Relaxed structures: Pnma NiSi(001) on Fm-3m Cu(100)

3 cells of NiSi(001) on 8 of Cu(100), with [100] along [011]; the film is strained by +1.1% and −1.2% in the plane and −0.1% along its normal. The learned potential PET-MAD placed the film on the substrate, for up to three pairs of terminations. DFT then relaxed up to 6 Å on each side of the interface, with the rest of the substrate held and the rest of the film rigid, and the same atoms of each slab alone.

The interface (56 Cu, 30 Ni and 30 Si atoms), relaxed in r2SCAN+rVV10:
116
Lattice="5.0479 0 0 0 10.0957 0 0 0 38.4" pbc="T T F"
Cu 0 2.523 6.875
Cu 2.524 2.523 6.875
Cu 0 5.047 6.875
Cu 2.524 5.047 6.875
Cu 0 7.571 6.875
Cu 2.524 7.571 6.875
Cu 0 10.095 6.875
Cu 2.524 10.095 6.875
Cu 1.261 1.261 8.593
Cu 3.785 1.261 8.593
Cu 1.261 3.784 8.593
Cu 3.785 3.784 8.593
Cu 1.261 6.308 8.593
Cu 3.785 6.308 8.593
Cu 1.261 8.832 8.593
Cu 3.785 8.832 8.593
Cu 0.001 0.001 10.37
Cu 2.525 0.001 10.37
Cu 0.001 2.525 10.37
Cu 2.525 2.525 10.37
Cu 0.001 5.049 10.37
Cu 2.525 5.049 10.37
Cu 0.001 7.573 10.37
Cu 2.525 7.573 10.37
Cu 1.262 1.262 12.124
Cu 3.786 1.262 12.124
Cu 1.262 3.786 12.124
Cu 3.786 3.786 12.124
Cu 1.262 6.31 12.124
Cu 3.786 6.31 12.124
Cu 1.262 8.834 12.124
Cu 3.786 8.834 12.124
Cu 2.531 2.524 13.894
Cu 5.047 2.524 13.855
Cu 0.002 5.051 13.871
Cu 2.523 5.061 13.917
Cu 0.006 7.572 13.87
Cu 2.515 7.572 13.926
Cu 0.001 10.092 13.87
Cu 2.523 10.083 13.916
Cu 1.225 1.281 15.648
Cu 3.829 1.259 15.639
Cu 1.226 3.767 15.648
Cu 3.831 3.789 15.639
Cu 1.202 6.304 15.691
Cu 3.84 6.332 15.676
Cu 1.201 8.84 15.69
Cu 3.838 8.813 15.676
Cu 2.554 0.018 17.266
Cu 2.575 2.524 17.337
Cu 2.557 5.028 17.265
Cu 2.513 7.572 17.351
Cu 4.996 0.066 17.641
Cu 4.978 2.525 17.551
Cu 5 4.984 17.644
Cu 5.026 7.574 17.735
Si 1.588 5.998 19.061
Si 1.575 9.158 19.065
Si 1.493 2.533 19.29
Ni 3.137 0.886 19.535
Ni 3.139 4.172 19.536
Ni 3.156 7.584 19.672
Ni 0.615 0.745 20.262
Ni 0.615 4.323 20.26
Ni 0.606 7.573 20.335
Si 4.156 2.53 20.727
Si 4.076 5.873 20.791
Si 4.081 9.287 20.793
Si 2.297 0.85 21.725
Si 2.298 4.212 21.725
Si 2.302 7.579 21.806
Ni 0.716 2.533 22.324
Ni 0.708 5.904 22.359
Ni 0.709 9.252 22.359
Ni 3.24 2.531 22.989
Ni 3.243 5.871 23.015
Ni 3.243 9.288 23.016
Si 4.824 0.856 23.581
Si 4.823 4.207 23.582
Si 4.81 7.579 23.584
Si 1.578 2.532 24.535
Si 1.578 5.897 24.535
Si 1.578 9.262 24.535
Ni 3.155 0.848 25.116
Ni 3.155 4.214 25.116
Ni 3.155 7.579 25.116
Ni 0.632 0.848 25.791
Ni 0.632 4.213 25.791
Ni 0.632 7.578 25.791
Si 4.102 2.531 26.372
Si 4.102 5.896 26.372
Si 4.102 9.261 26.372
Si 2.296 0.85 27.308
Si 2.296 4.215 27.308
Si 2.296 7.581 27.308
Ni 0.725 2.532 27.889
Ni 0.725 5.897 27.889
Ni 0.725 9.263 27.889
Ni 3.228 2.532 28.549
Ni 3.228 5.898 28.549
Ni 3.228 9.263 28.549
Si 4.791 0.85 29.08
Si 4.791 4.215 29.08
Si 4.791 7.58 29.08
Si 1.569 2.534 30.133
Si 1.569 5.899 30.133
Si 1.569 9.264 30.133
Ni 3.101 0.851 30.587
Ni 3.101 4.216 30.587
Ni 3.101 7.581 30.587
Ni 0.533 0.851 31.241
Ni 0.533 4.216 31.241
Ni 0.533 7.581 31.241
Si 4.116 2.532 31.625
Si 4.116 5.897 31.625
Si 4.116 9.262 31.625

The strained slab of Pnma NiSi(001) alone (30 Ni and 30 Si atoms), relaxed in r2SCAN+rVV10:
60
Lattice="5.0479 0 0 0 10.0957 0 0 0 25.92" pbc="T T F"
Si 1.899 5.896 6.615
Si 1.472 2.582 7.086
Si 1.47 9.209 7.079
Ni 3.076 4.115 7.273
Ni 3.076 7.678 7.272
Ni 3.043 0.845 7.368
Ni 0.605 4.491 7.834
Ni 0.605 7.301 7.835
Ni 0.575 0.847 8.031
Si 4.167 2.557 8.382
Si 3.962 5.896 8.416
Si 4.168 9.233 8.384
Si 2.253 4.238 9.409
Si 2.253 7.553 9.409
Si 2.282 0.847 9.496
Ni 0.719 2.573 9.988
Ni 0.676 5.895 10.013
Ni 0.719 9.218 9.989
Ni 3.243 2.55 10.662
Ni 3.226 5.895 10.667
Ni 3.243 9.24 10.663
Si 4.819 0.848 11.216
Si 4.812 4.222 11.252
Si 4.812 7.568 11.252
Si 1.576 2.53 12.192
Si 1.576 5.895 12.192
Si 1.576 9.26 12.192
Ni 3.153 0.846 12.773
Ni 3.153 4.212 12.773
Ni 3.153 7.577 12.773
Ni 0.63 0.846 13.448
Ni 0.63 4.211 13.448
Ni 0.63 7.576 13.448
Si 4.1 2.529 14.029
Si 4.1 5.894 14.029
Si 4.1 9.259 14.029
Si 2.294 0.848 14.965
Si 2.294 4.214 14.965
Si 2.294 7.579 14.965
Ni 0.723 2.53 15.546
Ni 0.723 5.896 15.546
Ni 0.723 9.261 15.546
Ni 3.226 2.53 16.206
Ni 3.226 5.896 16.206
Ni 3.226 9.261 16.206
Si 4.789 0.848 16.736
Si 4.789 4.213 16.736
Si 4.789 7.578 16.736
Si 1.567 2.532 17.79
Si 1.567 5.897 17.79
Si 1.567 9.262 17.79
Ni 3.099 0.849 18.244
Ni 3.099 4.214 18.244
Ni 3.099 7.58 18.244
Ni 0.53 0.849 18.898
Ni 0.53 4.214 18.898
Ni 0.53 7.58 18.898
Si 4.114 2.53 19.282
Si 4.114 5.895 19.282
Si 4.114 9.261 19.282
